Relaxed surfaces of Ba2Cd3O5 (C2/m)

Miller indices refer to the conventional cell with roughly a = 12.5 Å, b = 3.6 Å, c = 28.9 Å, beta = 96.2°. A slab's termination, or an adsorbate's site, needn't be the most stable one. Unless it was free, the lattice is the bulk crystal's, which may come from another functional.

A (10-6) slab (40 Ba, 60 Cd and 100 O atoms), relaxed in r2SCAN:
200
Lattice="3.6381 0 0 0 77.546 0 0 0 25.9646" pbc="T T F"
Ba 0 42.617 7.913
Ba 0 15.434 8.058
O 1.819 28.712 8.228
O 1.819 33.315 8.196
Cd 0 34.676 8.165
O 1.819 40.449 8.175
O 1.819 44.498 8.15
O 1.819 48.913 8.242
O 1.819 6.133 8.329
Cd 0 7.494 8.298
O 1.819 13.27 8.309
O 1.819 17.321 8.299
O 1.819 21.693 8.335
Cd 0 27.324 8.292
O 0 36.846 8.297
Cd 0 39.052 8.278
Cd 0 50.298 8.284
Cd 0 54.549 8.324
O 1.819 55.947 8.302
Cd 0 0.143 8.421
O 1.819 1.531 8.359
O 0 9.665 8.429
Cd 0 11.87 8.412
Cd 0 23.067 8.353
Ba 0 31.038 8.434
O 1.819 60.499 8.351
Cd 0 61.894 8.403
O 1.819 67.545 8.441
O 1.819 72.049 8.442
Ba 0 46.621 8.504
Cd 0 66.145 8.459
Cd 0 73.434 8.469
Ba 0 3.857 8.566
Ba 0 19.433 8.644
O 0 25.199 8.644
O 0 52.421 8.64
Ba 0 58.218 8.601
Ba 0 69.798 8.734
O 0 64.016 8.763
O 0 75.564 8.768
Ba 1.819 36.821 10.157
Ba 1.819 9.638 10.29
O 1.819 31.059 10.326
Cd 1.819 44.296 10.435
O 1.819 3.877 10.458
O 0 42.889 10.48
O 1.819 46.562 10.502
O 1.819 58.197 10.531
O 0 15.708 10.616
Cd 1.819 17.123 10.58
Ba 1.819 25.224 10.618
Cd 1.819 28.791 10.551
Cd 1.819 33.324 10.582
O 0 34.629 10.578
O 0 38.803 10.605
Cd 1.819 48.806 10.56
O 0 50.112 10.629
Ba 1.819 52.394 10.624
Cd 1.819 55.974 10.636
Cd 1.819 1.609 10.683
Cd 1.819 6.142 10.715
O 0 7.447 10.71
O 0 11.621 10.737
O 1.819 19.397 10.658
Cd 1.819 21.617 10.678
O 0 22.898 10.709
O 0 27.502 10.656
O 0 54.673 10.674
Cd 1.819 60.417 10.684
O 0 61.718 10.75
O 1.819 69.801 10.681
Ba 1.819 75.593 10.746
O 0 0.319 10.786
Ba 1.819 63.993 10.753
O 0 66.271 10.803
Cd 1.819 67.577 10.778
Cd 1.819 72 10.799
O 0 73.277 10.829
Ba 1.819 40.703 10.968
Ba 1.819 13.521 11.103
Ba 0 31.039 12.553
Ba 0 3.856 12.686
O 0 25.223 12.839
Cd 0 42.964 12.85
O 1.819 44.36 12.772
Ba 0 46.565 12.802
O 1.819 17.184 12.899
O 1.819 28.929 12.878
O 1.819 32.988 12.916
Cd 0 38.467 12.864
O 1.819 48.696 12.876
Cd 0 50.178 12.894
O 0 52.372 12.92
Cd 0 54.564 12.943
O 1.819 1.745 13.009
O 1.819 5.805 13.049
Cd 0 11.284 12.996
Cd 0 15.785 12.978
Ba 0 19.397 12.982
Cd 0 23.008 12.986
Cd 0 27.509 12.969
O 1.819 37.048 12.956
O 0 40.753 12.994
O 1.819 56.045 12.96
Ba 0 58.17 12.982
O 1.819 60.294 13.005
Cd 0 61.775 13.022
O 0 63.967 13.045
O 0 75.586 12.971
Cd 0 0.326 13.101
O 1.819 9.864 13.087
O 0 13.571 13.126
O 1.819 21.61 13.065
Cd 0 66.161 13.071
O 1.819 67.643 13.088
Cd 0 73.375 13.115
Ba 0 69.774 13.163
O 1.819 71.979 13.192
Ba 0 34.937 13.279
Ba 0 7.754 13.412
Ba 1.819 25.272 14.861
Ba 1.819 75.636 14.997
O 0 43.062 15.136
O 0 27.172 15.227
Cd 1.819 32.652 15.249
O 0 38.474 15.179
Ba 1.819 40.746 15.219
Cd 1.819 44.339 15.166
Cd 1.819 48.762 15.186
O 0 50.068 15.162
Ba 1.819 52.346 15.212
O 0 54.621 15.215
O 0 11.291 15.308
Ba 1.819 13.569 15.347
O 0 15.895 15.256
Cd 1.819 17.176 15.286
O 1.819 19.396 15.306
O 0 23.085 15.348
O 0 31.346 15.254
Cd 1.819 37.184 15.282
O 1.819 46.538 15.283
Cd 1.819 55.922 15.28
Cd 1.819 60.365 15.328
O 0 61.666 15.291
Ba 1.819 63.945 15.341
O 0 66.227 15.336
O 0 4.164 15.386
Cd 1.819 5.469 15.383
Cd 1.819 10.002 15.413
Cd 1.819 21.67 15.384
O 1.819 58.142 15.433
Cd 1.819 67.533 15.404
O 0 77.536 15.36
O 1.819 34.916 15.507
O 1.819 69.777 15.462
Cd 1.819 72.043 15.529
O 0 73.45 15.484
O 1.819 7.734 15.639
Ba 1.819 29.155 15.674
Ba 1.819 1.972 15.807
O 0 40.775 17.197
Ba 0 46.541 17.231
O 0 52.323 17.201
O 0 13.594 17.32
Ba 0 19.361 17.32
O 0 63.918 17.325
Ba 0 34.936 17.398
Ba 0 58.121 17.364
Ba 0 7.755 17.531
O 0 29.128 17.535
Cd 0 38.65 17.544
Cd 0 42.905 17.496
O 1.819 44.291 17.523
O 1.819 48.794 17.524
Cd 0 50.194 17.505
Ba 0 69.718 17.461
Cd 0 15.726 17.612
O 1.819 17.1 17.629
Cd 0 26.923 17.552
O 1.819 32.66 17.635
O 1.819 37.262 17.605
Cd 0 54.445 17.562
O 1.819 55.841 17.614
Cd 0 61.79 17.641
O 0 1.947 17.667
O 1.819 10.081 17.737
Cd 0 11.47 17.672
O 1.819 21.472 17.666
O 1.819 25.523 17.656
Cd 0 31.299 17.667
O 1.819 60.393 17.663
Cd 0 66.041 17.68
O 1.819 67.426 17.723
Cd 0 77.287 17.687
Cd 0 4.117 17.8
O 1.819 5.478 17.768
O 1.819 71.841 17.815
O 1.819 75.89 17.79
Ba 0 23.359 17.907
Ba 0 73.722 18.051

A (312) slab (32 Ba, 48 Cd and 80 O atoms), relaxed in r2SCAN:
160
Lattice="8.3059 0 0 2.4255 29.7332 0 0 0 26.4434" pbc="T T F"
O 8.813 9.974 8.309
O 8.709 29.234 8.321
O 6.159 18.756 8.497
Ba 8.526 7.696 9.038
O 1.932 0.589 9.1
Cd 1.322 2.739 9.144
O 0.949 4.944 9.141
Cd 2.359 10.466 9.111
O 1.834 19.856 9.149
Ba 8.436 26.977 9.112
Cd 10.561 29.706 9.147
Ba 3.585 5.525 9.159
O 6.042 6.47 9.185
Cd 5.012 8.771 9.243
O 4.462 11.035 9.159
Ba 7.268 11.635 9.205
O 3.319 15.605 9.217
Cd 8.037 19.254 9.223
Cd 9.534 22.034 9.224
O 9.169 24.249 9.208
Ba 3.496 24.822 9.225
O 5.953 25.781 9.24
Ba 4.814 1.184 9.256
Cd 3.883 13.305 9.289
Ba 5.893 16.461 9.287
Cd 2.483 17.688 9.269
Cd 4.946 28.059 9.282
O 7.395 2.418 9.436
O 3.011 8.038 9.381
O 1.729 12.828 9.423
Ba 4.743 20.489 9.355
O 2.939 27.339 9.431
Cd 7.069 4.584 9.463
Cd 9.496 14.898 9.495
O 8.694 16.889 9.503
O 7.311 21.716 9.492
Cd 6.986 23.892 9.528
O 5.755 13.789 10.187
O 3.083 3.149 10.484
O 6.641 9.302 10.529
O 2.975 22.425 10.561
O 6.555 28.627 10.584
O 3.991 18.2 10.8
Cd 2.757 8.08 11.621
O 2.13 10.327 11.597
O 10.354 29.617 11.572
Cd 7.323 2.093 11.66
Cd 1.516 12.53 11.674
O 7.855 19.202 11.651
Cd 7.245 21.415 11.724
Cd 2.679 27.388 11.68
O 6.73 4.376 11.778
O 3.662 5.903 11.769
O 9.15 14.764 11.774
Cd 8.484 17.003 11.778
O 6.645 23.696 11.827
O 3.576 25.203 11.823
Ba 2.375 0.715 11.923
Ba 1.246 4.784 11.892
Ba 6.127 7.008 11.89
Ba 4.849 11.09 11.905
Cd 4.558 3.756 12.043
O 0.611 7.448 12.017
Cd 8.315 9.693 11.986
O 7.636 11.907 12.021
Cd 6.967 14.142 11.981
Ba 3.585 15.708 12.007
Ba 2.318 20.007 11.979
Ba 9.461 24.095 11.97
Ba 6.033 26.326 11.96
O 5.18 1.49 12.121
Cd 5.713 18.602 12.147
Cd 4.468 23.07 12.116
O 8.831 26.764 12.084
Cd 8.239 29.006 12.064
O 6.314 16.373 12.157
O 5.111 20.833 12.196
O 3.171 13.027 13.063
O 0.63 2.432 13.197
O 4.288 8.694 13.165
O 4.185 27.996 13.246
O 8.833 21.735 13.278
O 1.645 17.402 13.381
O 8.011 9.595 14.248
Cd 8.654 7.358 14.327
Cd 7.409 11.827 14.296
O 6.808 14.056 14.287
O 7.941 28.938 14.322
Cd 4.883 1.423 14.38
O 4.291 3.664 14.359
Ba 1.231 14.72 14.437
O 5.486 18.522 14.422
O 4.204 22.981 14.426
Cd 8.563 26.672 14.401
Ba 7.089 4.103 14.483
Ba 3.661 6.333 14.473
Ba 2.497 10.422 14.464
Cd 6.155 16.286 14.462
Ba 8.273 19.338 14.538
Cd 4.807 20.736 14.458
Ba 2.441 29.714 14.52
O 1.24 5.225 14.621
O 6.476 6.733 14.616
Ba 6.995 23.421 14.553
Ba 3.57 25.644 14.552
Cd 5.877 9.014 14.719
Cd 4.637 13.426 14.665
O 3.972 15.664 14.67
O 9.46 24.525 14.674
O 6.391 26.053 14.665
Cd 2.137 3.041 14.763
O 5.266 11.226 14.792
Cd 3.3 17.898 14.769
O 2.685 20.101 14.846
Cd 2.059 22.349 14.822
Cd 5.799 28.335 14.783
O 2.767 0.812 14.871
O 9.13 12.229 15.644
O 6.567 1.802 15.86
O 1.84 8.004 15.883
O 6.481 21.127 15.914
O 10.039 27.279 15.96
O 7.367 16.64 16.256
Cd 6.136 6.537 16.916
O 4.428 13.54 16.94
Cd 3.626 15.53 16.948
O 1.876 3.09 17.012
O 5.811 8.712 16.952
O 3.087 17.601 17.02
Cd 6.053 25.845 16.98
O 5.727 28.011 17.007
Ba 8.379 9.94 17.088
O 10.111 22.39 17.062
Cd 8.175 2.37 17.161
O 7.169 4.647 17.204
Ba 1.32 5.606 17.219
O 3.953 6.18 17.236
Cd 3.588 8.395 17.22
Cd 5.085 11.175 17.22
Cd 2.333 12.741 17.174
Ba 7.229 13.968 17.157
O 1.497 14.824 17.226
Cd 9.238 17.123 17.154
Ba 5.854 18.794 17.238
Cd 8.11 21.658 17.201
Ba 8.307 29.244 17.187
O 0.459 0.106 17.343
Cd 2.56 0.722 17.296
Ba 4.686 3.451 17.331
O 2.982 10.573 17.294
O 8.66 19.394 17.284
Cd 2.456 19.963 17.332
O 7.079 23.958 17.259
Ba 9.537 24.903 17.285
O 3.867 25.484 17.302
Cd 3.494 27.689 17.299
Ba 4.596 22.733 17.405
O 6.962 11.673 17.947
O 4.413 1.194 18.123
O 4.309 20.454 18.134

A (001) slab (16 Ba, 24 Cd and 40 O atoms), relaxed in r2SCAN:
80
Lattice="6.5204 0 0 2.0299 6.9873 0 0 0 44.5619" pbc="T T F"
Ba 3.834 6.486 8.305
O 4.213 0.54 8.754
O 5.268 4.233 8.76
Cd 5.707 2.123 9.18
Cd 6.917 5.501 9.323
O 1.118 1.335 9.955
O 2.372 5.293 10.051
Cd 3.178 1.041 10.787
Cd 4.196 4.383 10.829
O 4.925 2.342 11.368
O 5.879 5.864 11.361
Ba 6.429 0.051 12.107
Ba 7.401 3.539 12.257
O 2.367 1.232 12.981
O 3.382 4.667 13.018
Cd 4.105 2.583 13.503
Cd 5.105 6.1 13.463
O 6.152 2.048 14.208
O 7.137 5.467 14.203
Cd 1.55 1.445 15.204
Cd 2.564 4.936 15.197
O 3.303 2.82 15.686
O 4.315 6.331 15.656
Ba 4.872 0.475 16.118
Ba 5.873 3.981 16.131
O 6.964 1.761 17.228
O 7.989 5.26 17.225
Ba 2.547 3.047 18.322
Ba 3.565 6.542 18.321
O 4.106 0.699 18.755
O 5.122 4.197 18.767
Cd 5.858 2.084 19.238
Cd 6.877 5.581 19.24
O 1.276 1.521 20.253
O 2.291 5.02 20.252
Cd 3.297 0.936 20.958
Cd 4.312 4.43 20.959
O 5.008 2.331 21.41
O 6.024 5.829 21.413
Ba 0 0 22.281
Ba 1.015 3.494 22.281
O 3.542 4.652 23.149
O 2.527 1.162 23.152
Cd 4.238 2.558 23.604
Cd 5.253 6.051 23.603
O 6.259 1.973 24.309
O 7.275 5.461 24.31
Cd 1.677 1.41 25.324
Cd 2.688 4.9 25.322
O 3.43 2.795 25.807
O 4.443 6.284 25.795
Ba 4.988 0.447 26.24
Ba 6 3.939 26.241
O 0.571 1.733 27.333
O 1.576 5.221 27.337
Ba 2.663 3.018 28.444
Ba 3.692 6.5 28.431
O 4.233 0.674 28.876
O 5.25 4.15 28.906
Cd 5.985 2.048 29.358
Cd 7.001 5.545 29.365
O 1.383 1.446 30.353
O 2.429 5.014 30.359
Cd 3.431 0.911 31.058
Cd 4.46 4.381 31.099
O 6.183 5.814 31.544
O 5.168 2.261 31.581
Ba 2.164 6.942 32.304
Ba 1.106 3.443 32.455
O 2.61 1.152 33.194
O 3.686 4.616 33.201
Cd 5.37 6.098 33.733
Cd 4.358 2.452 33.774
O 7.193 5.188 34.511
O 6.417 2.159 34.607
Cd 2.648 4.98 35.238
Cd 1.828 1.371 35.381
O 3.322 2.954 35.808
O 4.298 6.248 35.802
Ba 5.732 3.994 36.257

A (201) slab (16 Ba, 24 Cd and 40 O atoms), relaxed in r2SCAN with the first 33 atoms held:
80
Lattice="3.6381 0 0 -1.819 30.2545 0 0 0 27.234" pbc="T T F"
Cd 1.819 25.797 11.627
O 1.819 28.139 11.795
Cd 0 0.216 11.88
Ba 0 5.322 11.934
O 0 2.567 12.002
O 1.819 7.404 12.093
Ba 0 9.593 12.228
O 1.819 11.865 12.363
Ba 0 14.156 12.504
O 1.819 16.447 12.645
Ba 0 18.719 12.779
O 1.819 20.908 12.915
O 0 25.745 13.006
Ba 0 22.99 13.074
Cd 0 28.096 13.128
O 1.819 0.173 13.213
Cd 1.819 2.515 13.381
O 1.819 4.79 13.853
Cd 1.819 7.066 14.319
O 1.819 9.407 14.468
Cd 1.819 11.732 14.544
O 1.819 14.026 14.725
Cd 1.819 16.315 14.836
O 1.819 18.599 15.037
Cd 1.819 20.896 15.142
Ba 1.819 25.993 15.189
O 1.819 23.237 15.26
O 0 28.075 15.349
Ba 0 0 15.48
O 1.819 2.179 15.612
O 0 7.017 15.701
Ba 0 4.262 15.771
Cd 0 9.358 15.819
O -0.001 3.29 8.074
Cd 0.001 5.329 8.436
O 0 7.622 8.554
Cd 0 9.849 8.654
O 0 12.138 8.829
Cd 0 14.392 8.951
O 0 16.648 9.114
Cd 0 18.934 9.255
Ba 0 24.098 9.264
Ba 1.819 2.251 9.426
O 0 21.138 9.368
O 1.819 25.978 9.426
Ba 0 28.345 9.652
O 1.819 30.228 9.688
Cd 1.819 7.481 9.835
O 1.819 5.239 9.863
O 1.82 9.776 10.009
Cd 1.819 12.029 10.135
O 1.819 14.305 10.317
Cd 1.819 16.591 10.421
O 1.819 18.853 10.619
Cd 1.819 21.216 10.62
O 1.819 23.494 11.126
O 0 11.661 15.97
Cd 0 13.966 16.12
O 0 16.234 16.287
Cd 0 18.525 16.407
O 0.001 20.829 16.537
Cd 0 23.16 16.645
O 0 25.389 17.209
Cd 0 27.675 17.606
O 0.001 29.993 17.717
Cd 1.819 1.973 17.807
Ba 1.819 7.476 17.877
O 0 9.239 18.04
Ba 1.817 11.78 18.056
O 1.82 4.708 18.269
O -0.003 13.729 18.302
Ba 1.819 16.233 18.336
O -0.005 18.325 18.589
Ba 1.821 20.645 18.591
O -0.001 22.797 18.87
O 1.819 27.645 18.913
Ba 1.819 24.831 19.004
Cd 1.82 29.838 19.028
O 0 1.879 19.074
Cd 0.001 4.059 19.319
